Relaxed structures: Fm-3m Cu(100) on Pca21 CoAsS(100)

9 cells of Cu(100) on 2 of CoAsS(100), with [01-1] along [01-1]; the film is strained by +3.7% and +3.5% in the plane and −5.3% along its normal. The learned potential PET-MAD placed the film on the substrate, for up to three pairs of terminations. DFT then relaxed up to 6 Å on each side of the interface, with the rest of the substrate held and the rest of the film rigid, and the same atoms of each slab alone.

The interface (As32Co32Cu63S32), relaxed in r2SCAN+rVV10:
159
Lattice="5.5386 5.5501 0 -5.5386 5.5501 0 0 0 46.08" pbc="T T F"
S -4.835 6.213 6.824
S 0.704 6.213 6.824
As 2.024 3.378 6.896
As 2.024 8.928 6.896
Co 0.047 4.252 7.623
Co -2.825 6.887 7.551
Co 2.714 6.887 7.551
Co 0.048 9.802 7.623
S -2.099 4.829 7.989
S 3.44 4.829 7.989
As -0.653 2.051 8.053
As -0.653 7.601 8.053
S 0.664 4.829 9.603
As -3.439 7.623 9.584
As 2.099 7.623 9.584
S 0.664 10.38 9.603
Co -2.774 4.22 10.2
Co 2.764 4.22 10.2
Co -0.002 1.324 10.266
Co -0.002 6.874 10.266
As -0.666 3.483 10.883
S -2.095 6.264 10.867
S 3.444 6.264 10.867
As -0.666 9.033 10.883
S 0.666 0.723 12.335
As -3.42 3.498 12.325
As 2.119 3.498 12.325
S 0.666 6.274 12.335
Co 0.003 4.215 13.018
Co -2.766 6.885 12.961
Co 2.772 6.885 12.961
Co 0.003 9.765 13.018
S -2.103 4.827 13.643
S 3.435 4.827 13.643
As -0.65 2.052 13.654
As -0.65 7.602 13.654
S 0.666 4.827 15.107
As -3.42 7.602 15.097
As 2.119 7.602 15.097
S 0.666 10.377 15.107
Co -2.766 4.215 15.732
Co 2.772 4.215 15.732
Co 0.003 1.335 15.79
Co 0.003 6.885 15.79
As -0.65 3.498 16.426
S -2.103 6.274 16.415
S 3.435 6.274 16.415
As -0.65 9.048 16.426
S 0.666 0.723 17.879
As -3.42 3.498 17.869
As 2.119 3.498 17.869
S 0.666 6.274 17.879
Co -2.766 6.885 18.505
Co 2.772 6.885 18.505
Co 0.003 4.215 18.562
Co 0.003 9.765 18.562
As -0.65 2.052 19.198
S -2.103 4.827 19.187
S 3.435 4.827 19.187
As -0.65 7.602 19.198
As -3.42 7.602 20.641
As 2.119 7.602 20.641
S 0.666 4.827 20.651
S 0.666 10.377 20.651
Co 0.003 1.335 21.334
Co -2.766 4.215 21.276
Co 2.772 4.215 21.276
Co 0.003 6.885 21.334
As -0.65 3.498 21.97
S -2.103 6.274 21.959
S 3.435 6.274 21.959
As -0.65 9.048 21.97
S 0.661 0.719 23.434
As -3.424 3.489 23.414
As 2.111 3.487 23.405
S 0.672 6.264 23.417
Co -2.779 6.879 24.042
Co 0.001 4.216 24.106
Co 2.767 6.884 24.06
Co 0 9.771 24.104
As -0.662 2.057 24.741
S -2.114 4.818 24.717
S 3.431 4.823 24.705
As -0.661 7.606 24.687
S 0.67 4.828 26.216
As -3.468 7.622 26.199
As 2.078 7.62 26.255
S 0.688 10.389 26.315
Co 2.768 4.219 26.725
Co -2.776 4.225 26.797
Co -0.026 6.852 26.77
Co -0.023 1.324 26.859
As -0.736 8.909 27.339
S -2.052 6.222 27.395
S 3.475 6.17 27.403
As -0.737 3.437 27.472
Cu -2.953 3.432 29.219
Cu -4.772 5.242 29.174
Cu -1.057 1.52 29.287
Cu 0.799 3.373 29.276
Cu -1.044 5.256 29.276
Cu 2.506 5.25 29.262
Cu -2.96 7.113 29.299
Cu 0.697 7.191 29.253
Cu -1.149 9.011 29.545
Cu 2.583 7.132 30.939
Cu 0.745 1.52 30.959
Cu -1.111 3.405 30.963
Cu 2.526 3.421 31.011
Cu -2.948 5.244 30.964
Cu 0.731 5.288 30.955
Cu 4.446 5.323 31.027
Cu -1.106 7.071 31.025
Cu 0.79 8.998 30.983
Cu 2.568 5.28 32.648
Cu 0.755 7.128 32.649
Cu -1.109 8.969 32.622
Cu -1.112 1.588 32.656
Cu -2.946 3.408 32.656
Cu 0.722 3.412 32.654
Cu -1.107 5.245 32.653
Cu -4.785 5.264 32.675
Cu -2.968 7.11 32.654
Cu 0.737 1.567 34.325
Cu -1.109 3.417 34.325
Cu 2.583 3.417 34.325
Cu -2.955 5.267 34.325
Cu 0.737 5.267 34.325
Cu 4.429 5.267 34.325
Cu -1.109 7.117 34.325
Cu 2.583 7.117 34.325
Cu 0.737 8.967 34.325
Cu -1.11 1.567 35.983
Cu -2.957 3.417 35.983
Cu 0.736 3.417 35.983
Cu -4.803 5.268 35.983
Cu -1.11 5.268 35.983
Cu 2.582 5.268 35.983
Cu -2.957 7.118 35.983
Cu 0.736 7.118 35.983
Cu -1.11 8.968 35.983
Cu 0.734 1.567 37.676
Cu -1.112 3.417 37.676
Cu 2.58 3.417 37.676
Cu -2.958 5.267 37.676
Cu 0.734 5.267 37.676
Cu 4.427 5.267 37.676
Cu -1.112 7.117 37.676
Cu 2.58 7.117 37.676
Cu 0.734 8.967 37.676
Cu -1.112 1.566 39.301
Cu -2.959 3.416 39.301
Cu 0.734 3.416 39.301
Cu -4.805 5.266 39.301
Cu -1.112 5.266 39.301
Cu 2.58 5.266 39.301
Cu -2.959 7.116 39.301
Cu 0.734 7.116 39.301
Cu -1.112 8.966 39.301

The strained slab of Fm-3m Cu(100) alone (Cu63), relaxed in r2SCAN+rVV10:
63
Lattice="5.5386 5.5501 0 -5.5386 5.5501 0 0 0 23.04" pbc="T T F"
Cu -1.131 1.563 6.513
Cu -2.978 3.414 6.512
Cu 0.715 3.415 6.513
Cu -4.824 5.265 6.512
Cu -1.131 5.265 6.513
Cu 2.561 5.265 6.513
Cu -2.978 7.115 6.512
Cu 0.715 7.115 6.513
Cu -1.131 8.965 6.512
Cu 0.715 1.564 8.146
Cu -1.132 3.414 8.145
Cu 2.561 3.415 8.145
Cu -2.978 5.265 8.145
Cu 0.714 5.265 8.146
Cu 4.407 5.264 8.146
Cu -1.132 7.115 8.145
Cu 2.561 7.115 8.146
Cu 0.714 8.965 8.145
Cu -1.131 1.565 9.838
Cu -2.977 3.415 9.838
Cu 0.715 3.414 9.838
Cu -4.823 5.265 9.838
Cu -1.131 5.265 9.838
Cu 2.561 5.265 9.838
Cu -2.977 7.115 9.838
Cu 0.715 7.115 9.838
Cu -1.131 8.965 9.838
Cu 0.716 1.565 11.521
Cu -1.131 3.415 11.521
Cu 2.562 3.415 11.521
Cu -2.977 5.265 11.521
Cu 0.715 5.265 11.521
Cu 4.408 5.265 11.521
Cu -1.131 7.115 11.521
Cu 2.562 7.115 11.521
Cu 0.716 8.965 11.521
Cu -1.132 1.565 13.178
Cu -2.978 3.415 13.178
Cu 0.714 3.415 13.178
Cu -4.824 5.265 13.178
Cu -1.132 5.265 13.178
Cu 2.561 5.265 13.178
Cu -2.978 7.115 13.178
Cu 0.714 7.115 13.178
Cu -1.132 8.965 13.178
Cu 0.713 1.564 14.871
Cu -1.133 3.414 14.871
Cu 2.559 3.414 14.871
Cu -2.979 5.264 14.871
Cu 0.713 5.264 14.871
Cu 4.405 5.264 14.871
Cu -1.133 7.114 14.871
Cu 2.559 7.114 14.871
Cu 0.713 8.964 14.871
Cu -1.134 1.564 16.497
Cu -2.98 3.414 16.497
Cu 0.712 3.414 16.497
Cu -4.826 5.264 16.497
Cu -1.134 5.264 16.497
Cu 2.559 5.264 16.497
Cu -2.98 7.114 16.497
Cu 0.712 7.114 16.497
Cu -1.134 8.964 16.497
